Relaxed structures from a DFT study of interstitial F at the 90° Shockley partial in Ge (Fd-3m)

They can include metastable forms and reference structures, such as a clean host or a free molecule. Learned potentials proposed many of the starting structures, and made any amorphous part.

The defect in the dipole's cell (FGe576, charge -1), relaxed in r2SCAN:
577
Lattice="19.6782 -19.7375 0.0104 21.9969 19.7375 -0.0297 0 0 16.0607" pbc="T T T"
Ge 20.505 -16.854 0.014
Ge 22.786 -16.017 0.013
Ge 15.735 -13.566 0.01
Ge 22.696 -13.558 0.01
Ge 18.052 -12.738 0.013
Ge 24.975 -12.691 0.008
Ge 11.008 -10.3 0.015
Ge 18.021 -10.27 0.01
Ge 24.949 -10.248 0.004
Ge 20.342 -9.451 0.009
Ge 20.373 -6.99 0.01
Ge 27.271 -6.989 -0.005
Ge 15.732 -6.159 0.003
Ge 22.695 -6.167 0.006
Ge 29.576 -6.177 0.015
Ge 8.612 -6.145 0.009
Ge 15.835 -3.689 0.004
Ge 22.801 -3.708 0.008
Ge 29.594 -3.73 0.004
Ge 3.829 -2.877 0.019
Ge 18.208 -2.879 0.004
Ge 25.128 -2.889 -0.005
Ge 18.522 -0.427 0.011
Ge 1.129 0.416 0.03
Ge 20.857 0.416 -0.009
Ge 35.524 2.822 -0.009
Ge 7.673 2.919 -0.005
Ge 21.155 2.869 0.002
Ge 14.357 3.02 0.017
Ge 30.608 3.574 0.03
Ge 23.504 3.697 0.001
Ge 37.826 3.705 -0.005
Ge 16.661 3.764 0.004
Ge 30.651 6.076 0.014
Ge 16.721 6.201 0.006
Ge 23.613 6.16 -0.001
Ge 32.997 6.932 -0.016
Ge 19.028 7.006 -0.001
Ge 25.956 6.971 0.001
Ge 25.983 9.441 -0.003
Ge 12.158 9.461 -0.014
Ge 19.047 9.454 0.001
Ge 14.459 10.255 0.023
Ge 21.351 10.281 -0.007
Ge 28.316 10.258 0.007
Ge 21.314 12.739 -0.011
Ge 28.289 12.737 -0.006
Ge 16.72 13.507 -0.016
Ge 23.619 13.565 -0.012
Ge 23.523 16.025 -0.014
Ge 18.895 16.835 -0.017
Ge 31.911 -2.981 0.144
Ge 3.495 -0.413 0.081
Ge 7.95 0.45 0.072
Ge 14.433 12.686 0.056
Ge 13.924 0.642 0.276
Ge 32.476 -0.634 0.649
Ge 11.604 0.65 1.305
Ge 34.783 -0.628 1.712
Ge 11.042 3.003 1.842
Ge 12.197 -6.084 1.943
Ge 12.234 -3.578 1.875
Ge 8.717 7.071 1.938
Ge 17.048 -16.853 2.02
Ge 19.342 -16.014 2.024
Ge 19.236 -13.557 2.018
Ge 26.126 -13.525 1.999
Ge 14.502 -12.798 2.017
Ge 21.538 -12.731 2.015
Ge 14.501 -10.3 2.01
Ge 21.504 -10.273 2.012
Ge 28.378 -10.245 1.983
Ge 16.839 -9.464 2.02
Ge 30.691 -9.489 2.002
Ge 9.838 -9.44 2.024
Ge 23.807 -9.437 2.014
Ge 30.681 -7.07 2.005
Ge 16.875 -6.984 2.023
Ge 23.836 -6.986 2.012
Ge 9.844 -6.929 2.012
Ge 19.219 -6.17 2.019
Ge 26.145 -6.167 2.005
Ge 5.034 -3.688 2.033
Ge 19.327 -3.703 2.024
Ge 26.236 -3.714 2.006
Ge 35.218 -3.016 2.003
Ge 21.675 -2.875 2.013
Ge 28.551 -2.913 2.04
Ge 7.356 -2.826 2.043
Ge 14.678 -2.817 1.988
Ge 21.953 -0.418 2.003
Ge 28.782 -0.45 1.968
Ge 17.492 0.423 2.041
Ge 24.316 0.407 1.954
Ge 39.372 0.421 1.985
Ge 4.265 2.888 2.014
Ge 17.719 2.88 2.016
Ge 24.655 2.861 2.002
Ge 34.17 3.524 1.993
Ge 20.042 3.704 2.012
Ge 27.048 3.651 1.983
Ge 6.509 3.77 1.98
Ge 13.271 3.9 1.998
Ge 34.158 6.048 1.989
Ge 27.123 6.129 2.004
Ge 20.147 6.161 2.007
Ge 13.299 6.305 2.011
Ge 29.488 6.919 2.033
Ge 15.609 7.034 2.015
Ge 22.468 6.993 2.005
Ge 29.506 9.423 2.014
Ge 15.612 9.461 2.025
Ge 22.5 9.455 2.004
Ge 17.904 10.28 2.008
Ge 24.822 10.28 2.001
Ge 17.865 12.724 2.005
Ge 24.795 12.747 1.999
Ge 20.152 13.556 1.999
Ge 27.115 13.58 2.001
Ge 20.052 16.006 1.989
Ge 22.33 16.848 1.991
Ge 22.019 19.311 2.001
Ge 32.969 -6.277 2.099
Ge 15.177 -0.385 2.086
Ge 4.67 0.436 2.087
Ge 31.704 2.764 2.104
Ge 32.951 -3.853 2.15
Ge 7.084 -0.355 2.197
Ge 31.088 0.353 2.39
Ge 11.74 -0.357 3.608
Ge 35.758 0.35 3.817
Ge 11.13 -2.765 3.91
Ge 38.173 -0.437 3.931
Ge 9.887 3.856 3.863
Ge 9.873 6.28 3.922
Ge 20.515 -16.85 4.03
Ge 22.793 -16.008 4.032
Ge 15.727 -13.585 4.019
Ge 22.692 -13.558 4.024
Ge 18.047 -12.751 4.023
Ge 24.979 -12.726 4.018
Ge 11.005 -10.308 4.026
Ge 18.022 -10.284 4.021
Ge 24.94 -10.282 4.016
Ge 20.344 -9.46 4.02
Ge 27.233 -9.463 3.999
Ge 13.333 -9.432 4.008
Ge 20.378 -6.998 4.02
Ge 27.235 -7.036 4.011
Ge 13.35 -6.926 3.986
Ge 29.545 -6.305 4.014
Ge 22.698 -6.165 4.019
Ge 8.682 -6.057 4.03
Ge 15.712 -6.132 4.028
Ge 29.568 -3.901 4.025
Ge 36.332 -3.77 4.037
Ge 22.803 -3.708 4.016
Ge 15.788 -3.649 4.036
Ge 8.67 -3.535 4.023
Ge 3.8 -2.886 4.03
Ge 18.182 -2.864 4.033
Ge 25.125 -2.884 4.011
Ge 3.477 -0.422 4.036
Ge 25.346 -0.426 3.992
Ge 1.151 0.425 4.01
Ge 20.863 0.416 4.043
Ge 27.662 0.381 3.951
Ge 28.152 2.817 4.033
Ge 35.485 2.822 3.975
Ge 14.293 2.909 3.982
Ge 21.161 2.871 4.019
Ge 7.622 3.018 4.015
Ge 16.606 3.71 4.019
Ge 23.51 3.698 4.007
Ge 37.808 3.683 3.987
Ge 16.699 6.163 4.02
Ge 23.621 6.166 4.009
Ge 32.996 6.919 4.008
Ge 19.009 6.983 4.013
Ge 25.965 6.985 4.005
Ge 12.161 7.075 4.015
Ge 19.037 9.434 4.01
Ge 12.153 9.494 4.021
Ge 25.999 9.463 4.007
Ge 14.467 10.247 4.04
Ge 21.34 10.27 4.011
Ge 28.34 10.294 4.012
Ge 21.305 12.727 4.007
Ge 28.337 12.791 4.004
Ge 16.718 13.525 4.022
Ge 23.608 13.555 4.004
Ge 23.503 16.012 3.997
Ge 18.899 16.848 3.995
Ge 18.494 -0.41 4.093
Ge 14.034 0.446 4.065
Ge 30.603 3.568 4.143
Ge 30.641 6.075 4.076
Ge 14.448 12.669 4.071
Ge 31.798 -3.003 4.174
Ge 8.05 0.629 4.3
Ge 31.235 -0.648 4.701
Ge 10.36 0.641 5.343
Ge 28.92 -0.641 5.755
Ge 34.894 -0.451 5.944
Ge 39.348 0.409 5.938
Ge 10.922 2.983 5.871
Ge 17.018 -16.864 6.03
Ge 19.321 -16.028 6.035
Ge 19.224 -13.568 6.034
Ge 26.124 -13.509 6.04
Ge 14.551 -12.744 6.027
Ge 21.529 -12.742 6.033
Ge 14.526 -10.265 6.014
Ge 21.494 -10.284 6.031
Ge 28.386 -10.256 6.002
Ge 23.797 -9.456 6.024
Ge 30.686 -9.459 6.038
Ge 9.837 -9.447 6.036
Ge 16.86 -9.448 6.026
Ge 16.891 -6.978 6.024
Ge 23.818 -7.007 6.027
Ge 30.679 -7.039 6.046
Ge 9.843 -6.94 6.034
Ge 19.233 -6.167 6.026
Ge 26.124 -6.201 6.02
Ge 12.191 -6.092 6.01
Ge 26.185 -3.764 6.024
Ge 5.015 -3.709 6.027
Ge 19.343 -3.705 6.027
Ge 12.22 -3.589 5.986
Ge 28.489 -3.02 6.01
Ge 21.691 -2.874 6.026
Ge 35.169 -2.92 6.024
Ge 7.317 -2.822 6.019
Ge 21.984 -0.421 6.039
Ge 24.319 0.422 6.023
Ge 4.272 2.901 6.028
Ge 17.702 2.873 6.031
Ge 24.634 2.876 6.025
Ge 13.232 3.744 5.999
Ge 20.033 3.698 6.022
Ge 27.009 3.685 6.023
Ge 34.312 3.66 6.022
Ge 6.521 3.794 6.043
Ge 34.228 6.137 6.012
Ge 13.267 6.19 6.007
Ge 20.142 6.159 6.021
Ge 27.108 6.156 6.022
Ge 8.733 7.049 5.957
Ge 15.575 6.988 6.027
Ge 22.467 6.984 6.017
Ge 15.595 9.427 6.042
Ge 22.498 9.447 6.016
Ge 29.496 9.449 6.028
Ge 17.896 10.248 6.019
Ge 24.819 10.271 6.014
Ge 17.869 12.69 6.014
Ge 24.787 12.736 6.009
Ge 20.148 13.556 6.012
Ge 27.107 13.563 6.01
Ge 20.058 16.015 6.006
Ge 22.339 16.852 6.006
Ge 22.037 19.32 5.98
Ge 32.979 -6.265 6.085
Ge 32.951 -3.843 6.135
Ge 14.632 -2.815 6.07
Ge 6.804 -0.384 6.129
Ge 4.502 0.433 6.067
Ge 17.316 0.429 6.101
Ge 31.986 2.797 6.132
Ge 29.465 6.96 6.051
Ge 14.891 -0.346 6.206
Ge 32.613 0.382 6.42
Ge 10.229 -0.389 7.621
Ge 10.851 -2.802 7.917
Ge 27.953 0.344 7.857
Ge 36.038 0.38 7.922
Ge 9.889 3.843 7.913
Ge 20.506 -16.854 8.044
Ge 22.787 -16.016 8.043
Ge 15.735 -13.565 8.041
Ge 22.696 -13.558 8.04
Ge 18.054 -12.737 8.043
Ge 24.975 -12.691 8.038
Ge 11.007 -10.299 8.046
Ge 18.023 -10.269 8.04
Ge 24.949 -10.248 8.035
Ge 13.344 -9.456 8.024
Ge 20.345 -9.449 8.039
Ge 27.25 -9.43 8.01
Ge 13.377 -6.967 8.001
Ge 20.377 -6.986 8.04
Ge 27.271 -6.99 8.028
Ge 15.732 -6.159 8.033
Ge 22.702 -6.161 8.037
Ge 29.578 -6.188 8.049
Ge 8.612 -6.144 8.039
Ge 36.325 -3.795 8.006
Ge 8.528 -3.667 8.028
Ge 15.835 -3.689 8.034
Ge 22.809 -3.699 8.039
Ge 3.829 -2.876 8.05
Ge 18.208 -2.879 8.035
Ge 25.142 -2.875 8.032
Ge 18.522 -0.426 8.043
Ge 25.524 -0.429 7.967
Ge 38.342 -0.435 7.983
Ge 20.856 0.417 8.026
Ge 28.204 2.815 7.992
Ge 35.524 2.819 8.033
Ge 7.673 2.919 8.026
Ge 21.151 2.871 8.033
Ge 14.356 3.02 8.048
Ge 23.499 3.7 8.034
Ge 37.827 3.705 8.023
Ge 16.659 3.765 8.036
Ge 30.649 6.084 8.042
Ge 16.721 6.202 8.037
Ge 23.61 6.163 8.03
Ge 9.866 6.265 7.966
Ge 32.998 6.931 8.019
Ge 12.164 7.039 8.01
Ge 19.027 7.007 8.03
Ge 25.951 6.979 8.03
Ge 25.98 9.447 8.026
Ge 12.158 9.46 8.018
Ge 19.047 9.454 8.031
Ge 14.46 10.251 8.049
Ge 21.351 10.282 8.024
Ge 28.315 10.263 8.037
Ge 21.314 12.739 8.02
Ge 28.289 12.74 8.024
Ge 16.72 13.507 8.012
Ge 23.619 13.566 8.019
Ge 23.522 16.026 8.016
Ge 18.896 16.835 8.011
Ge 29.612 -3.743 8.061
Ge 3.495 -0.413 8.111
Ge 1.129 0.416 8.06
Ge 7.95 0.45 8.102
Ge 30.621 3.579 8.067
Ge 14.435 12.681 8.08
Ge 31.925 -2.986 8.179
Ge 13.922 0.643 8.307
Ge 32.48 -0.64 8.701
Ge 11.603 0.65 9.336
Ge 34.791 -0.632 9.751
Ge 12.234 -3.577 9.905
Ge 11.042 3.003 9.873
Ge 19.236 -13.556 10.048
Ge 26.125 -13.525 10.03
Ge 14.505 -12.796 10.048
Ge 21.538 -12.73 10.045
Ge 14.503 -10.299 10.041
Ge 21.505 -10.272 10.043
Ge 28.377 -10.246 10.014
Ge 30.689 -9.488 10.034
Ge 23.808 -9.435 10.044
Ge 30.68 -7.069 10.045
Ge 23.838 -6.984 10.044
Ge 9.844 -6.927 10.042
Ge 19.222 -6.169 10.049
Ge 26.148 -6.163 10.037
Ge 12.198 -6.082 9.973
Ge 26.244 -3.709 10.043
Ge 35.225 -3.021 10.034
Ge 21.681 -2.874 10.044
Ge 14.678 -2.816 10.019
Ge 21.972 -0.418 10.025
Ge 28.813 -0.445 9.993
Ge 24.346 0.406 9.981
Ge 39.37 0.42 10.013
Ge 4.265 2.887 10.045
Ge 17.719 2.881 10.047
Ge 24.661 2.862 10.026
Ge 34.173 3.527 10.031
Ge 20.041 3.704 10.044
Ge 27.053 3.653 10.028
Ge 6.509 3.77 10.011
Ge 13.271 3.9 10.029
Ge 27.126 6.131 10.023
Ge 34.161 6.051 10.023
Ge 20.147 6.162 10.038
Ge 13.299 6.305 10.042
Ge 15.609 7.035 10.045
Ge 22.468 6.993 10.038
Ge 8.716 7.07 9.968
Ge 29.506 9.429 10.04
Ge 22.5 9.455 10.035
Ge 17.904 10.28 10.038
Ge 24.822 10.279 10.034
Ge 17.865 12.724 10.035
Ge 24.794 12.747 10.03
Ge 20.152 13.556 10.029
Ge 27.115 13.58 10.032
Ge 20.051 16.007 10.02
Ge 22.33 16.848 10.021
Ge 22.017 19.311 10.03
Ge 17.048 -16.853 10.05
Ge 19.341 -16.014 10.053
Ge 16.841 -9.463 10.05
Ge 9.839 -9.437 10.055
Ge 16.877 -6.983 10.053
Ge 32.974 -6.291 10.123
Ge 5.033 -3.688 10.063
Ge 19.331 -3.701 10.054
Ge 28.56 -2.908 10.083
Ge 7.355 -2.827 10.073
Ge 15.177 -0.384 10.116
Ge 4.67 0.436 10.118
Ge 17.491 0.424 10.072
Ge 31.712 2.764 10.144
Ge 29.49 6.927 10.064
Ge 15.611 9.462 10.055
Ge 32.966 -3.874 10.178
Ge 7.084 -0.355 10.227
Ge 31.114 0.347 10.448
Ge 11.74 -0.357 11.639
Ge 11.13 -2.765 11.941
Ge 35.762 0.352 11.856
Ge 9.886 3.857 11.893
Ge 24.979 -12.725 12.048
Ge 24.941 -10.281 12.047
Ge 27.232 -9.46 12.03
Ge 13.337 -9.426 12.039
Ge 27.236 -7.033 12.045
Ge 13.353 -6.922 12.016
Ge 29.541 -6.286 12.047
Ge 22.698 -6.165 12.05
Ge 22.808 -3.708 12.047
Ge 25.365 -0.431 12.025
Ge 38.175 -0.436 11.961
Ge 1.149 0.425 12.04
Ge 27.669 0.396 11.961
Ge 35.486 2.826 12.017
Ge 14.293 2.909 12.013
Ge 21.168 2.87 12.047
Ge 7.621 3.018 12.045
Ge 16.606 3.711 12.05
Ge 23.519 3.693 12.038
Ge 37.808 3.683 12.016
Ge 23.625 6.162 12.039
Ge 9.873 6.28 11.952
Ge 33.003 6.929 12.042
Ge 19.009 6.983 12.044
Ge 25.972 6.976 12.036
Ge 12.16 7.075 12.046
Ge 19.036 9.435 12.041
Ge 26.002 9.456 12.035
Ge 21.34 10.27 12.042
Ge 28.341 10.293 12.043
Ge 21.305 12.728 12.038
Ge 28.337 12.79 12.035
Ge 23.607 13.554 12.035
Ge 23.502 16.011 12.028
Ge 18.901 16.848 12.026
Ge 20.514 -16.85 12.061
Ge 22.792 -16.008 12.062
Ge 15.728 -13.585 12.051
Ge 22.692 -13.558 12.054
Ge 18.047 -12.751 12.053
Ge 11.01 -10.301 12.057
Ge 18.023 -10.283 12.052
Ge 20.344 -9.459 12.051
Ge 20.379 -6.997 12.051
Ge 8.682 -6.057 12.061
Ge 15.715 -6.129 12.058
Ge 29.567 -3.879 12.085
Ge 36.335 -3.774 12.071
Ge 15.79 -3.647 12.066
Ge 8.67 -3.535 12.054
Ge 3.799 -2.887 12.06
Ge 18.185 -2.863 12.062
Ge 25.132 -2.888 12.051
Ge 3.476 -0.423 12.066
Ge 18.501 -0.41 12.119
Ge 14.034 0.446 12.095
Ge 20.874 0.415 12.068
Ge 28.178 2.823 12.062
Ge 30.651 6.088 12.097
Ge 16.699 6.165 12.051
Ge 12.152 9.494 12.053
Ge 14.466 10.246 12.071
Ge 14.448 12.667 12.104
Ge 16.719 13.522 12.052
Ge 31.823 -3.029 12.191
Ge 30.613 3.593 12.172
Ge 8.05 0.629 12.331
Ge 31.265 -0.702 12.718
Ge 10.359 0.641 13.373
Ge 28.984 -0.478 13.796
Ge 10.921 2.983 13.901
Ge 14.53 -10.261 14.044
Ge 28.385 -10.255 14.032
Ge 12.192 -6.092 14.04
Ge 12.221 -3.588 14.016
Ge 28.481 -2.923 14.039
Ge 7.317 -2.823 14.05
Ge 34.902 -0.458 13.98
Ge 39.349 0.409 13.97
Ge 13.232 3.744 14.029
Ge 34.236 6.138 14.043
Ge 13.267 6.19 14.037
Ge 8.732 7.05 13.987
Ge 22.47 6.981 14.047
Ge 22.499 9.444 14.046
Ge 24.822 10.265 14.044
Ge 17.868 12.69 14.045
Ge 24.789 12.732 14.039
Ge 20.147 13.557 14.043
Ge 27.107 13.56 14.041
Ge 20.057 16.015 14.038
Ge 22.339 16.853 14.037
Ge 22.037 19.32 14.011
Ge 17.016 -16.864 14.061
Ge 19.319 -16.029 14.066
Ge 19.223 -13.569 14.065
Ge 26.124 -13.509 14.07
Ge 14.553 -12.738 14.057
Ge 21.527 -12.743 14.063
Ge 21.492 -10.286 14.062
Ge 23.795 -9.458 14.054
Ge 30.684 -9.454 14.068
Ge 9.837 -9.446 14.067
Ge 16.862 -9.445 14.056
Ge 16.893 -6.976 14.054
Ge 23.817 -7.01 14.058
Ge 30.676 -7.033 14.075
Ge 9.843 -6.94 14.064
Ge 32.979 -6.267 14.119
Ge 19.234 -6.166 14.056
Ge 26.12 -6.2 14.051
Ge 26.208 -3.765 14.058
Ge 5.015 -3.711 14.057
Ge 19.345 -3.704 14.056
Ge 21.691 -2.874 14.055
Ge 35.175 -2.924 14.056
Ge 14.633 -2.815 14.099
Ge 21.99 -0.421 14.066
Ge 4.501 0.433 14.098
Ge 17.32 0.428 14.128
Ge 24.325 0.416 14.055
F 29.813 1.39 14.053
Ge 4.271 2.9 14.058
Ge 17.706 2.873 14.06
Ge 24.646 2.871 14.055
Ge 20.038 3.696 14.051
Ge 27.023 3.672 14.058
Ge 34.294 3.663 14.054
Ge 6.52 3.794 14.074
Ge 27.115 6.143 14.054
Ge 20.145 6.158 14.051
Ge 15.575 6.99 14.059
Ge 29.47 6.956 14.08
Ge 15.594 9.43 14.075
Ge 29.497 9.445 14.059
Ge 17.896 10.247 14.05
Ge 32.957 -3.848 14.169
Ge 6.804 -0.384 14.159
Ge 14.894 -0.346 14.235
Ge 31.965 2.784 14.153
Ge 32.629 0.384 14.421
Ge 10.229 -0.389 15.651
Ge 10.851 -2.802 15.947
Ge 27.884 0.316 15.905
Ge 9.889 3.844 15.943
Ge 27.25 -9.428 16.04
Ge 13.378 -6.967 16.031
Ge 36.324 -3.797 16.039
Ge 25.487 -0.448 16.022
Ge 38.344 -0.434 16.017
Ge 36.043 0.384 15.951
Ge 28.202 2.781 16.03
Ge 9.865 6.265 15.996
Ge 12.164 7.04 16.039
Ge 13.344 -9.455 16.054
Ge 8.528 -3.668 16.058
